Relaxed surfaces of CuAg2Si3Ge2P6 (I-42m)

Miller indices refer to the conventional cell with roughly a = 10.1 Å, c = 10.0 Å. A slab's termination, or an adsorbate's site, needn't be the most stable one. Unless it was free, the lattice is the bulk crystal's, which may come from another functional.

A (101) slab (8 Ag, 4 Cu, 8 Ge, 24 P and 12 Si atoms), relaxed in r2SCAN with the first 22 atoms held:
56
Lattice="8.7524 0 0 -2.8402 8.2787 0 0 0 27.2997" pbc="T T F"
P 6.479 0.076 10.898
Ge 1.078 1.869 11.348
Si 4.225 3.233 12.531
P 3.556 5.376 12.512
Si 1.304 5.319 12.559
P 0.584 7.453 12.631
P 6.479 3.171 12.661
Cu 7.341 1.008 12.86
Ag -1.943 7.638 12.979
Ag 0.898 1.747 14.339
P 3.424 2.14 14.321
Ge 6.867 4.958 14.323
Ag 4.551 6.863 14.339
Ge 4.838 0.156 14.355
P 0.449 4.265 14.357
Ag 7.391 0.972 15.699
Cu -1.893 7.602 15.817
P 6.396 3.302 16.046
P 0.433 7.489 16.016
Si 4.144 3.291 16.119
Si 1.223 5.377 16.147
P 3.467 5.439 16.166
P -1.998 6.299 6.977
P 6.309 0.291 7.066
Ge -0.648 4.394 7.393
Ge 4.15 1.15 7.528
Ag 1.901 2.74 7.616
Ag 4.303 6.179 7.586
Ag 1.858 5.255 8.733
Si 7.089 1.126 8.936
P 6.45 3.292 8.869
Cu 4.157 3.471 8.856
Si -1.563 7.295 8.882
P 0.69 7.484 8.859
P 0.578 1.155 9.033
Ge 4.063 6.034 10.263
P 3.433 2.243 10.696
P 0.621 4.2 10.739
Si 4.235 0.133 10.774
Si 7.128 4.246 10.783
P 6.383 6.359 10.808
Ge 0.942 1.839 17.441
P 6.261 6.447 17.759
Si 4.05 0.167 17.945
P 6.313 0.205 17.871
P 3.273 2.264 17.921
P 0.539 4.224 17.96
Si 7.037 4.31 17.988
Ge 3.914 6.189 18.412
Cu 1.64 5.623 19.287
Si -1.476 7.656 19.32
Si 7.056 1.434 19.575
Ag 4.065 3.886 19.592
P 0.483 1.299 19.918
P 0.642 7.542 19.906
P 6.476 3.523 19.995

A (101) slab (16 Ag, 8 Cu, 16 Ge, 48 P and 24 Si atoms), relaxed in r2SCAN with the first 46 atoms held:
112
Lattice="8.7524 0 0 -3.072 16.5575 0 0 0 28.6423" pbc="T T F"
Cu 7.091 5.064 11.482
Cu 1.179 13.343 11.482
Ag 4.783 3.416 11.601
Ag -1.129 11.694 11.601
P 6.593 0.123 12.943
Ge 2.229 4.231 12.945
P 0.681 8.402 12.943
Ge 5.07 12.51 12.945
P 0.816 2.248 12.979
Ag 7.042 2.641 12.961
Ag 4.783 5.804 12.961
Ge 7.099 7.709 12.977
P 3.656 10.526 12.979
Ag 1.129 10.919 12.961
Ag -1.129 14.082 12.961
Ge 1.186 15.987 12.977
Ag 7.042 5.029 14.321
Ag 1.129 13.307 14.321
Cu 4.733 3.38 14.439
Cu -1.179 11.659 14.439
P 3.871 1.217 14.638
P 6.711 9.495 14.638
P 0.816 5.214 14.668
Si 1.536 7.347 14.741
P 3.656 13.493 14.668
Si 4.376 15.626 14.741
Si 1.617 1.155 14.769
P 3.788 7.29 14.788
Si 4.457 9.434 14.769
P -2.124 15.569 14.788
Ge 7.222 2.518 15.952
Ge 1.31 10.797 15.952
P 3.871 4.312 16.402
P -2.041 12.591 16.402
Si 4.527 0.157 16.521
Si 1.617 4.231 16.521
P 6.593 6.328 16.478
Si -1.385 8.435 16.521
Si 4.457 12.51 16.521
P 0.681 14.607 16.478
P 6.771 0.205 16.565
P 0.809 2.126 16.641
P 0.859 8.483 16.565
P 3.65 10.404 16.641
Ge 4.258 6.652 17.091
Ge -1.654 14.931 17.091
P 3.86 0.869 7.298
P 0.82 5.033 7.345
P 0.793 11.383 7.343
P 6.609 3.081 7.376
P 6.561 9.248 7.427
P 3.756 13.423 7.402
Ag 1.452 0.502 7.712
Si 4.474 2.904 7.861
Si 7.469 5.014 7.987
Cu 1.727 6.945 8.002
Si -1.302 11.116 7.977
Si 1.633 13.321 7.957
Cu 4.746 15.341 8.022
Ge 4.083 6.576 8.816
Ge -1.744 14.777 8.906
P 3.619 10.291 9.229
Si 4.438 0.066 9.3
P 6.69 0.168 9.343
Si 1.441 4.21 9.336
Si -1.49 8.373 9.314
P 0.775 8.41 9.339
Si 4.3 12.419 9.335
P 0.66 2.116 9.379
P 3.695 4.243 9.427
P -2.187 12.508 9.442
P 6.446 6.246 9.515
P 0.601 14.488 9.532
Ge 1.297 10.76 9.839
Ge 7.082 2.547 9.873
P 3.709 7.222 11.137
Si 4.374 9.39 11.149
Si 1.531 1.101 11.184
P 3.782 1.072 11.221
Si 1.461 7.3 11.167
P 3.536 13.428 11.246
P -2.212 15.498 11.157
Si 4.285 15.563 11.16
P 0.682 5.176 11.257
P 6.627 9.348 11.255
Cu 1.501 0.647 18.22
P 6.688 3.252 18.248
P 0.797 11.527 18.274
P 3.75 1.127 18.374
Si 4.432 3.299 18.366
P 0.925 5.195 18.412
Si 7.426 5.394 18.41
P 6.686 9.376 18.44
Si -1.444 11.547 18.37
P 3.743 13.47 18.438
Si 1.483 13.673 18.395
Cu 4.388 9.197 18.485
Ag 2.095 7.416 18.588
Ag 4.952 15.672 18.602
Ag 2.111 9.931 19.695
Ag 7.473 1.522 19.808
Ag 4.583 6.496 19.78
Ge 4.359 11.534 19.791
Ge -0.395 8.304 19.928
Ag -1.426 14.811 19.899
Ge 5.242 0.075 19.975
P -2.228 12.379 20.243
Ge 1.474 3.754 20.301
P 3.8 4.076 20.329
P 7.055 6.371 20.344
P 1.061 14.621 20.359
Ag 1.24 1.076 20.664

A (112) slab (12 Ag, 6 Cu, 12 Ge, 36 P and 18 Si atoms), relaxed in r2SCAN with the first 31 atoms held:
84
Lattice="8.7524 0 0 0 14.3869 0 0 0 27.3881" pbc="T T F"
P 6.345 7.193 11.527
P 6.361 3.57 11.681
P 6.361 10.816 11.681
Cu 4.501 0 11.993
P 0.584 1.707 12.701
Si 7.135 5.423 12.686
P 0.627 5.487 12.671
P 0.627 8.9 12.671
Si 7.135 8.964 12.686
P 0.584 12.68 12.701
Ag 6.81 1.374 12.911
Ag 6.81 13.013 12.911
P 3.556 3.57 13.625
P 3.418 7.193 13.556
P 3.556 10.816 13.625
Ge 1.998 0 13.712
Si 1.304 3.597 13.694
Si 1.304 10.79 13.694
Ge 1.078 7.193 14.35
Ag 4.551 1.374 14.477
Ag 4.551 13.013 14.477
Si 4.225 5.423 14.702
Si 4.225 8.964 14.702
P 6.479 5.412 14.847
P 6.479 8.974 14.847
Cu 6.86 0 15.396
Ge 6.867 3.037 15.406
Ge 6.867 11.35 15.406
P 0.433 0 15.625
P 0.449 3.623 15.778
P 0.449 10.764 15.778
P 3.772 0 7.207
P 3.616 3.641 7.497
P 3.616 10.745 7.497
Ge 1.617 2.508 7.572
Ge 1.617 11.878 7.572
Cu 1.627 0 7.75
P 6.669 5.421 8.295
P 6.669 8.966 8.295
P 6.616 1.736 8.499
Si 4.37 1.781 8.463
Si 4.37 12.606 8.463
P 6.616 12.651 8.499
Ag 4.261 5.637 9.039
Ag 4.261 8.75 9.039
P 0.723 3.654 9.508
Si 7.191 3.65 9.541
Ge 7.672 7.193 9.477
P 0.723 10.733 9.508
Si 7.191 10.737 9.541
P 0.523 0 9.657
Ge 6.907 0 10.152
Ag 1.836 5.786 10.422
Ag 1.836 8.601 10.422
Si 1.426 1.822 10.632
Si 1.426 12.565 10.632
P 3.682 1.742 10.692
P 3.682 12.645 10.692
Ge 4.029 4.072 11.303
Cu 4.039 7.193 11.333
Ge 4.029 10.315 11.303
Cu 7.621 7.193 15.751
Si 1.243 1.785 16.804
P 3.484 1.755 16.769
Ag 1.039 5.823 16.771
Ag 1.039 8.564 16.771
Si 1.243 12.602 16.804
P 3.484 12.632 16.769
P 3.531 5.441 16.866
P 3.531 8.945 16.866
P 6.207 0 17.721
P 6.25 3.58 17.779
P 6.25 10.807 17.779
Ag 7.153 5.852 17.961
Ag 7.153 8.535 17.961
Si 3.997 3.551 18.118
Ge 4.66 7.193 18.073
Si 3.997 10.836 18.118
Ge 3.758 0 18.429
Si 7.341 1.79 18.356
Si 7.341 12.597 18.356
P 0.648 2.118 18.974
P 0.648 12.269 18.974
Cu 1.198 0 19.198

A (112) slab (12 Ag, 6 Cu, 12 Ge, 36 P and 18 Si atoms), relaxed in r2SCAN with the first 31 atoms held:
84
Lattice="8.7524 0 0 0 14.3869 0 0 0 27.3881" pbc="T T F"
P 6.345 7.193 11.527
P 6.361 3.57 11.681
P 6.361 10.816 11.681
Cu 4.501 0 11.993
P 0.584 1.707 12.701
Si 7.135 5.423 12.686
P 0.627 5.487 12.671
P 0.627 8.9 12.671
Si 7.135 8.964 12.686
P 0.584 12.68 12.701
Ag 6.81 1.374 12.911
Ag 6.81 13.013 12.911
P 3.556 3.57 13.625
P 3.418 7.193 13.556
P 3.556 10.816 13.625
Ge 1.998 0 13.712
Si 1.304 3.597 13.694
Si 1.304 10.79 13.694
Ge 1.078 7.193 14.35
Ag 4.551 1.374 14.477
Ag 4.551 13.013 14.477
Si 4.225 5.423 14.702
Si 4.225 8.964 14.702
P 6.479 5.412 14.847
P 6.479 8.974 14.847
Cu 6.86 0 15.396
Ge 6.867 3.037 15.406
Ge 6.867 11.35 15.406
P 0.433 0 15.625
P 0.449 3.623 15.778
P 0.449 10.764 15.778
P 3.773 0 7.213
P 3.608 3.626 7.485
P 3.608 10.76 7.485
Ge 1.595 2.505 7.557
Ge 1.595 11.882 7.557
Cu 1.62 0 7.738
P 6.661 5.395 8.272
P 6.661 8.992 8.272
P 6.614 1.733 8.5
Si 4.367 1.781 8.466
Si 4.367 12.606 8.466
P 6.614 12.654 8.5
Ag 4.263 5.616 9.033
Ag 4.263 8.771 9.033
Ge 7.597 7.193 9.445
Si 7.196 3.644 9.544
P 0.727 3.658 9.508
P 0.727 10.729 9.508
Si 7.196 10.743 9.544
P 0.529 0 9.654
Ge 6.916 0 10.149
Ag 1.863 5.778 10.433
Ag 1.863 8.608 10.433
Si 1.427 1.825 10.632
Si 1.427 12.562 10.632
P 3.682 1.742 10.694
P 3.682 12.645 10.694
Ge 4.033 4.072 11.305
Cu 4.046 7.193 11.329
Ge 4.033 10.315 11.305
Cu 7.62 7.193 15.75
Si 1.242 1.785 16.803
P 3.484 1.754 16.77
Ag 1.036 5.823 16.771
Ag 1.036 8.564 16.771
Si 1.242 12.602 16.803
P 3.484 12.633 16.77
P 3.528 5.442 16.865
P 3.528 8.945 16.865
P 6.205 0 17.723
P 6.253 3.582 17.777
P 6.253 10.805 17.777
Ag 7.159 5.853 17.961
Ag 7.159 8.534 17.961
Si 4 3.551 18.113
Ge 4.662 7.193 18.069
Si 4 10.836 18.113
Ge 3.756 0 18.434
Si 7.341 1.789 18.356
Si 7.341 12.597 18.356
P 0.649 2.116 18.974
P 0.649 12.27 18.974
Cu 1.199 0 19.203

A (211) slab (12 Ag, 6 Cu, 12 Ge, 36 P and 18 Si atoms), relaxed in r2SCAN with the first 28 atoms held:
84
Lattice="8.7524 0 0 -0.2319 14.2433 0 0 0 26.3488" pbc="T T F"
Ag 3.97 7.188 11.339
Ge 4.15 4.199 11.496
Ge 4.027 10.181 11.515
P 6.496 7.175 11.732
P 6.361 10.798 11.832
P 6.49 3.514 11.897
Ag 4.783 0.078 12.315
Si 7.297 5.397 12.846
P 0.799 5.527 12.782
P 0.665 1.763 12.922
P 0.716 8.914 12.874
Si 7.216 8.986 12.862
P 0.584 12.621 12.925
Cu 7.091 1.565 13.038
Ag 6.81 12.97 13.106
P 3.699 3.612 13.817
P 3.639 10.898 13.847
Ge 2.229 0.112 13.888
Si 1.455 3.657 13.864
P 3.521 7.235 13.856
Si 1.385 10.779 13.929
Ge 1.186 7.209 14.55
Ag 4.783 1.466 14.687
Cu 4.501 12.871 14.756
Si 4.376 5.449 14.932
Si 4.295 9.038 14.948
P 6.628 5.403 14.989
P 6.54 9.058 15.01
P 3.935 0.073 7.314
P 3.649 3.656 7.464
Ag 1.535 0.063 7.634
Ge 1.556 2.678 7.594
P 3.485 10.653 7.631
Ge 1.418 11.693 7.585
P 6.535 5.358 8.464
P 6.312 9 8.466
Si 4.408 1.87 8.588
Si 4.216 12.53 8.594
P 6.672 1.794 8.684
P 6.463 12.634 8.676
Ag 1.197 6.811 8.927
Ag 4.016 5.556 9.047
Cu 4.135 9.077 9.178
Ge 7.389 7.222 9.499
P 0.569 10.7 9.613
P 0.793 3.73 9.686
Si 7.248 3.682 9.743
Si 7.052 10.716 9.673
P 0.596 0.067 9.868
Ge 7 0.095 10.366
Ag 1.861 8.802 10.61
Si 1.485 1.895 10.826
P 3.734 1.896 10.803
Cu 1.98 5.366 10.844
Si 1.308 12.48 10.802
P 3.555 12.494 10.805
Ag 7.025 0.076 15.63
Ge 7.055 3.085 15.695
Ge 6.956 11.36 15.66
P 0.805 0.094 15.751
P 0.631 3.66 15.997
Ag 7.868 7.263 16.116
P 0.547 10.751 16.063
Cu 1.363 8.717 16.715
P 3.632 12.653 16.899
Si 1.496 1.819 16.981
P 3.727 1.882 17.021
Ag 1.321 5.893 16.993
Si 1.402 12.663 16.955
P 3.769 5.467 17.117
P 3.606 8.98 17.106
P 6.638 3.659 18.009
P 6.424 10.83 17.993
Cu 6.978 5.881 18.1
P 6.281 0.336 18.208
Si 4.371 3.627 18.349
Ge 4.823 7.227 18.335
Si 4.127 10.9 18.317
Ag 7.174 8.489 18.389
Si 7.243 12.832 18.393
Ge 3.962 0.088 18.673
P 0.573 13.276 19.041
P 0.79 1.297 19.088
Si 7.297 1.945 19.409

A (103) slab (16 Ag, 8 Cu, 16 Ge, 48 P and 24 Si atoms), relaxed in r2SCAN with the first 64 atoms held:
112
Lattice="10.1731 0 0 -5.0865 16.0535 0 0 0 30.0764" pbc="T T F"
P 6.404 7.227 11.506
Ag 3.143 3.287 11.551
Ag 7.03 3.287 11.551
P 1.318 15.399 11.596
P -3.827 15.267 11.695
Ge -2.939 11.562 12.064
Ag 5.087 5.134 12.155
P -1.259 9.754 12.189
P 8.818 1.64 12.346
P 3.769 9.803 12.348
Si 0 13.731 12.341
Si 0 5.742 12.353
Cu 5.087 13.599 12.743
Ge 2.939 0.598 12.864
Si -2.503 8.122 13.131
Si 2.503 8.122 13.131
P 1.355 12.097 13.097
P 1.355 4.146 13.165
Ge 2.939 15.645 13.398
Cu 5.087 2.644 13.519
Si 0 2.512 13.921
P 3.769 6.44 13.914
Si 0 10.501 13.908
P -1.355 14.603 13.916
P -1.259 6.489 14.073
Ag 5.087 11.109 14.107
Ge 7.234 4.681 14.198
P 6.346 0.976 14.566
P 1.318 0.844 14.665
Ag -3.143 12.957 14.711
Ag 3.143 12.957 14.711
P 6.404 9.016 14.756
P 1.259 8.883 14.855
Ge 2.148 5.178 15.223
P 3.827 3.371 15.349
Ag 5.087 14.804 15.314
P 8.855 3.419 15.507
Si 5.087 7.347 15.501
P -1.355 11.31 15.506
Si 0 15.412 15.513
Cu 0 7.216 15.902
Ge 2.939 10.268 16.023
Si 2.583 1.738 16.29
Si 7.59 1.738 16.29
P 6.441 5.714 16.257
P 1.355 13.816 16.324
Ge -2.148 9.261 16.557
Cu 5.087 12.314 16.678
P 8.855 0.057 17.074
Si 5.087 4.118 17.068
P 3.732 8.219 17.075
Si 0 12.182 17.08
P 3.827 0.105 17.232
Ag 0 4.726 17.267
Ge -2.939 14.351 17.357
P 6.346 10.646 17.726
P 1.318 10.514 17.825
P 1.318 2.633 17.915
Ag -1.943 6.573 17.87
Ag 1.943 6.573 17.87
P 6.346 2.5 18.014
Ge 2.148 14.848 18.383
Ag 0 8.42 18.474
P 3.827 13.041 18.508
Ge 1.5 0.701 7.665
P -3.526 13.14 8.394
Cu 5.183 14.773 8.412
P 5.407 9.793 8.896
P 8.779 0.178 9.093
P 3.273 0.417 9.22
P 1.726 1.998 9.681
Si 5.728 11.734 9.912
Si -2.619 14.439 9.976
Ge -1.703 7.131 10.12
Si 3.007 14.593 10.379
Si 0.047 0.823 10.735
P -1.311 4.938 10.743
Cu 0.072 8.705 10.816
Si 5.194 8.986 10.846
P -1.24 12.841 10.762
Ge 2.075 10.966 11.048
P 3.87 12.658 10.982
Ag 5.024 1.39 11.119
P 1.51 7.133 11.383
P -1.321 13.086 18.643
Si -0.086 1.033 18.73
Si 5.044 9.028 18.687
Cu 5.402 0.582 18.837
P 3.729 4.9 18.75
Ge 8.029 3.793 19.315
P -3.808 15.403 19.401
Si -2.566 11.422 19.476
Si 2.582 11.367 19.467
P 6.447 7.501 19.571
Ge 2.708 2.981 19.904
Si 5.484 5.555 19.994
Ag 0.235 14.299 20.232
P 3.609 9.546 20.322
Si 5.116 13.759 20.322
Ag 3.318 0.372 20.381
P -1.336 9.75 20.356
P 9.073 1.973 20.456
Ag 7.384 0.119 20.748
Ag 5.287 2.22 20.865
P 1.252 12.134 21.161
P 6.605 4.28 21.285
P -3.555 12.335 21.253
Ge 6.87 8.907 21.548
Cu 5.117 10.707 21.47
Si 0.322 10.12 21.828
P 3.81 14.534 21.941
Ge 3.392 12.312 22.224

A (111) slab (16 Ag, 8 Cu, 16 Ge, 48 P and 24 Si atoms), relaxed in r2SCAN with the first 56 atoms held:
112
Lattice="14.2451 0 0 6.9801 12.4178 0 0 0 24.6788" pbc="T T F"
P 7.211 0.021 10.136
P 5.513 3.226 10.117
P 3.552 6.275 10.136
P 10.837 6.34 10.145
P 8.901 3.23 10.213
P 7.177 6.176 10.213
P 3.55 0.014 10.313
P 1.752 3.088 10.313
P 12.609 3.18 10.284
P 8.95 9.434 10.284
P 19.54 9.454 10.255
P 17.816 12.401 10.255
Ag 15.633 7.554 10.607
Ag 14.245 9.926 10.607
Ge 14.321 4.86 10.711
Cu 12.796 7.486 10.704
Ge 11.253 10.103 10.711
Ge 17.237 10.084 10.738
Si 5.42 1.12 10.929
Si 3.633 4.176 10.929
Si 9.01 1.104 10.951
Si 10.755 4.241 10.974
Si 5.378 7.313 10.951
Si 8.967 7.297 10.974
Cu 1.592 0.931 11.199
Ag 13 0.863 11.295
Ag 7.123 10.909 11.295
Ge 7.189 4.206 11.645
P 12.636 7.393 13.034
P 14.333 4.188 13.053
P 16.023 7.397 13.13
P 14.299 10.343 13.13
P 10.674 10.442 13.053
P 17.96 10.507 13.062
P 5.437 1.204 13.172
P 9.093 1.183 13.201
P 3.713 4.15 13.172
P 10.673 4.181 13.23
P 5.487 7.347 13.201
P 8.874 7.255 13.23
Ag 14.388 1.675 13.524
Ag 8.51 11.721 13.524
Ge 11.396 1.852 13.628
Ge 7.198 9.027 13.628
Cu 19.919 11.653 13.621
Ge 3.134 1.834 13.655
Si 12.543 5.287 13.845
Si 10.755 8.343 13.845
Si 16.133 5.271 13.868
Si 17.878 8.408 13.891
Si 12.5 11.48 13.868
Si 16.09 11.464 13.891
Cu 8.714 5.098 14.116
Ag 7.265 2.658 14.212
Ag 5.877 5.03 14.212
Ge 14.312 8.373 14.562
P 12.673 5.136 6.914
P 10.687 8.531 6.914
P 3.576 2.092 7.04
P 10.642 2.087 7.094
P 15.974 5.218 7.109
P 7.033 8.254 7.094
P 12.375 11.368 7.109
P 14.259 2.065 7.248
P 17.591 8.406 7.194
P 15.947 11.215 7.194
P 8.786 11.418 7.248
P 19.545 11.435 7.194
Ge 7.213 0.269 7.76
Ag 8.279 2.618 7.835
Ag 6.339 5.934 7.835
Ge 3.769 6.156 7.76
Ge 11.189 6.546 7.85
Si 10.702 0.017 7.966
Si 3.656 0.056 8.01
Cu 5.308 3.106 7.965
Si 12.409 3.137 8.008
Si 1.84 3.16 8.01
Si 5.259 9.321 7.966
Si 8.815 9.281 8.008
Ag 14.221 6.613 8.36
Ag 12.733 9.157 8.36
Cu 15.806 9.247 8.442
Ge 0.046 0.027 8.451
P 19.689 11.519 15.912
P 10.854 2.116 15.97
P 3.747 2.192 15.999
P 7.163 8.425 15.97
P 14.411 2.154 16.144
P 12.396 5.288 16.121
P 16.345 5.278 16.136
P 10.684 8.215 16.121
P 8.939 11.507 16.144
P 12.61 11.663 16.136
Cu 5.707 3.339 16.172
P 17.921 8.286 16.155
P 16.004 11.562 16.155
Ag 8.735 3.466 16.322
Ag 7.302 5.916 16.322
Cu 15.888 9.295 16.324
Ge 10.079 5.897 16.385
Ge 7.333 0.878 16.602
Ge 4.358 5.962 16.602
Ag 14.385 6.72 16.578
Ag 12.907 9.247 16.578
Si 12.575 3.165 16.923
Si 8.921 9.412 16.923
Si 10.963 0.094 16.958
Si 3.735 0.164 16.953
Si 1.973 3.175 16.953
Si 5.454 9.511 16.958
Ge 0.087 0.051 17.513

A (111) slab (16 Ag, 8 Cu, 16 Ge, 48 P and 24 Si atoms), relaxed in r2SCAN with the first 56 atoms held:
112
Lattice="14.2451 0 0 6.9801 12.4178 0 0 0 24.6788" pbc="T T F"
P 7.211 0.021 10.136
P 5.513 3.226 10.117
P 3.552 6.275 10.136
P 10.837 6.34 10.145
P 8.901 3.23 10.213
P 7.177 6.176 10.213
P 3.55 0.014 10.313
P 1.752 3.088 10.313
P 12.609 3.18 10.284
P 8.95 9.434 10.284
P 19.54 9.454 10.255
P 17.816 12.401 10.255
Ag 15.633 7.554 10.607
Ag 14.245 9.926 10.607
Ge 14.321 4.86 10.711
Cu 12.796 7.486 10.704
Ge 11.253 10.103 10.711
Ge 17.237 10.084 10.738
Si 5.42 1.12 10.929
Si 3.633 4.176 10.929
Si 9.01 1.104 10.951
Si 10.755 4.241 10.974
Si 5.378 7.313 10.951
Si 8.967 7.297 10.974
Cu 1.592 0.931 11.199
Ag 13 0.863 11.295
Ag 7.123 10.909 11.295
Ge 7.189 4.206 11.645
P 12.636 7.393 13.034
P 14.333 4.188 13.053
P 16.023 7.397 13.13
P 14.299 10.343 13.13
P 10.674 10.442 13.053
P 17.96 10.507 13.062
P 5.437 1.204 13.172
P 9.093 1.183 13.201
P 3.713 4.15 13.172
P 10.673 4.181 13.23
P 5.487 7.347 13.201
P 8.874 7.255 13.23
Ag 14.388 1.675 13.524
Ag 8.51 11.721 13.524
Ge 11.396 1.852 13.628
Ge 7.198 9.027 13.628
Cu 19.919 11.653 13.621
Ge 3.134 1.834 13.655
Si 12.543 5.287 13.845
Si 10.755 8.343 13.845
Si 16.133 5.271 13.868
Si 17.878 8.408 13.891
Si 12.5 11.48 13.868
Si 16.09 11.464 13.891
Cu 8.714 5.098 14.116
Ag 7.265 2.658 14.212
Ag 5.877 5.03 14.212
Ge 14.312 8.373 14.562
P 12.661 5.126 6.903
P 10.672 8.525 6.903
P 3.562 2.084 7.023
P 10.641 2.081 7.089
P 15.968 5.216 7.106
P 7.028 8.257 7.089
P 12.371 11.364 7.106
P 14.257 2.066 7.237
P 17.602 8.431 7.161
P 15.975 11.213 7.161
P 8.787 11.416 7.237
P 19.558 11.442 7.199
Ge 7.226 0.228 7.755
Ag 8.275 2.599 7.84
Ag 6.32 5.94 7.84
Ge 3.739 6.187 7.755
Ge 11.199 6.552 7.852
Si 10.708 0.017 7.966
Si 3.657 0.053 8.008
Cu 5.281 3.09 7.972
Si 12.409 3.135 8.008
Si 1.838 3.161 8.008
Si 5.261 9.326 7.966
Si 8.813 9.281 8.008
Ag 14.192 6.569 8.389
Ag 12.681 9.153 8.389
Ge 0.057 0.034 8.455
Cu 15.913 9.31 8.501
P 19.689 11.519 15.89
P 10.803 2.057 16.016
P 3.721 2.177 16.003
P 7.087 8.409 16.016
P 16.341 5.253 16.122
P 12.375 5.351 16.141
P 10.729 8.166 16.141
P 12.586 11.671 16.122
P 14.517 2.134 16.243
Cu 5.672 3.319 16.157
P 17.933 8.294 16.153
P 8.974 11.609 16.243
P 16.017 11.568 16.153
Ag 8.831 3.579 16.265
Ag 7.447 5.945 16.265
Cu 15.897 9.3 16.324
Si 12.645 3.168 16.389
Si 8.958 9.471 16.389
Ge 7.316 0.889 16.534
Ge 4.36 5.942 16.534
Ag 14.425 6.735 16.579
Ag 12.94 9.274 16.579
Ge 10.156 5.942 16.975
Si 10.98 0.034 17.059
Si 5.41 9.555 17.059
Si 3.823 0.23 17.165
Si 2.074 3.22 17.165
Ge 0.023 0.013 17.529

A (001) slab (24 Ag, 12 Cu, 24 Ge, 72 P and 36 Si atoms), relaxed in r2SCAN with the first 80 atoms held:
168
Lattice="10.1731 0 0 0 20.3461 0 0 0 30.2028" pbc="T T F"
P 1.259 1.259 11.518
P 8.914 8.914 11.518
P 1.259 11.432 11.518
P 8.914 19.087 11.518
Ge 2.939 2.939 12.198
Cu 5.087 5.087 12.186
Ge 7.234 7.234 12.198
Ge 2.939 13.112 12.198
Cu 5.087 15.26 12.186
Ge 7.234 17.407 12.198
Si 5.087 0 12.609
Si 0 5.087 12.609
Si 5.087 10.173 12.609
Si 0 15.26 12.609
Cu 0 0 13.031
Ge 8.025 2.148 13.019
Ge 2.148 8.025 13.019
Cu 0 10.173 13.031
Ge 8.025 12.321 13.019
Ge 2.148 18.198 13.019
P 6.346 3.827 13.699
P 3.827 6.346 13.699
P 6.346 14 13.699
P 3.827 16.519 13.699
P 3.732 1.318 13.835
P 1.318 3.732 13.835
P 8.855 6.441 13.835
P 6.441 8.855 13.835
P 3.732 11.491 13.835
P 1.318 13.905 13.835
P 8.855 16.615 13.835
P 6.441 19.028 13.835
Ag 1.943 0 15.101
Ag 8.23 0 15.101
Ag 0 1.943 15.101
Si 5.087 2.583 15.101
Si 2.583 5.087 15.101
Si 7.59 5.087 15.101
Si 5.087 7.59 15.101
Ag 0 8.23 15.101
Ag 1.943 10.173 15.101
Ag 8.23 10.173 15.101
Ag 0 12.116 15.101
Si 5.087 12.756 15.101
Si 2.583 15.26 15.101
Si 7.59 15.26 15.101
Si 5.087 17.763 15.101
Ag 0 18.403 15.101
P 6.441 1.318 16.368
P 8.855 3.732 16.368
P 1.318 6.441 16.368
P 3.732 8.855 16.368
P 6.441 11.491 16.368
P 8.855 13.905 16.368
P 1.318 16.615 16.368
P 3.732 19.028 16.368
P 3.827 3.827 16.504
P 6.346 6.346 16.504
P 3.827 14 16.504
P 6.346 16.519 16.504
Cu 0 0 17.172
Ge 2.148 2.148 17.184
Ge 8.025 8.025 17.184
Cu 0 10.173 17.172
Ge 2.148 12.321 17.184
Ge 8.025 18.198 17.184
Si 5.087 0 17.594
Si 0 5.087 17.594
Si 5.087 10.173 17.594
Si 0 15.26 17.594
Ge 7.234 2.939 18.004
Cu 5.087 5.087 18.017
Ge 2.939 7.234 18.004
Ge 7.234 13.112 18.004
Cu 5.087 15.26 18.017
Ge 2.939 17.407 18.004
P 8.914 1.259 18.685
P 1.259 8.914 18.685
P 8.914 11.432 18.685
P 1.259 19.087 18.685
Ge 8.55 8.49 7.185
Ge 1.618 11.816 7.169
Ge 8.647 18.845 7.182
Ge 1.859 1.857 7.945
Cu 0.123 0.127 8.019
Cu 10.166 10.163 8.04
P 8.688 1.504 8.696
P 1.483 8.668 8.681
P 8.684 11.665 8.68
P 1.501 18.865 8.696
P 3.912 1.261 8.79
P 1.266 3.911 8.794
P 8.427 6.787 8.823
P 6.834 8.413 8.811
P 3.336 11.909 8.796
P 1.739 13.523 8.804
P 8.466 17.044 8.759
P 6.849 18.649 8.76
Si 7.736 10.139 10.048
Si 2.428 10.197 10.049
Si 10.147 17.93 10.039
Si 7.75 20.323 10.04
Si 2.535 0.001 10.056
Si 0.003 2.533 10.056
Si 10.141 7.716 10.056
Si 0.027 12.614 10.055
Ag 4.96 3.031 10.295
Ag 3.055 4.946 10.29
Ag 6.986 5.056 10.318
Ag 5.059 6.997 10.32
Ag 5.068 13.321 10.32
Ag 3.131 15.256 10.327
Ag 7.069 15.313 10.295
Ag 5.143 17.238 10.294
P 3.76 8.887 11.337
P 6.409 11.457 11.335
P 8.884 13.939 11.339
P 1.277 16.595 11.345
P 6.429 1.288 11.359
P 8.843 3.764 11.391
P 1.3 6.415 11.355
P 3.768 19.014 11.39
P 3.762 1.338 18.806
P 1.347 3.77 18.802
P 8.832 6.404 18.808
P 6.405 8.829 18.808
P 3.774 11.524 18.804
P 1.342 13.941 18.809
P 8.825 16.577 18.803
P 6.403 19 18.804
Ag 5.162 3.099 19.931
Ag 7.064 5.013 19.936
Ag 3.118 5.151 19.919
Ag 5.014 7.066 19.94
Ag 5.152 13.294 19.928
Ag 7.063 15.191 19.924
Ag 3.1 15.338 19.941
Ag 5.014 17.235 19.921
Si 2.497 0.019 20.119
Si 0.036 2.509 20.112
Si 10.155 7.664 20.116
Si 7.671 10.146 20.116
Si 2.512 10.21 20.105
Si 0.022 12.674 20.112
Si 10.134 17.846 20.107
Si 7.665 20.315 20.109
P 6.395 1.293 21.43
P 8.882 3.778 21.431
P 1.301 6.367 21.42
P 3.773 8.88 21.43
P 6.382 11.469 21.426
P 8.874 13.962 21.426
P 1.287 16.585 21.434
P 3.791 19.05 21.427
P 1.493 1.489 21.5
P 8.694 8.682 21.5
P 1.477 11.652 21.495
P 8.679 18.862 21.498
Cu 10.155 0.019 22.199
Cu 0.012 10.156 22.25
Si 4.77 0.357 22.715
Ge 8.394 1.777 22.739
Si 9.802 5.414 22.708
Ge 1.742 8.397 22.694
Si 5.4 9.813 22.721
Ge 8.443 11.902 22.657
Si 0.334 14.974 22.728
Ge 1.756 18.62 22.706
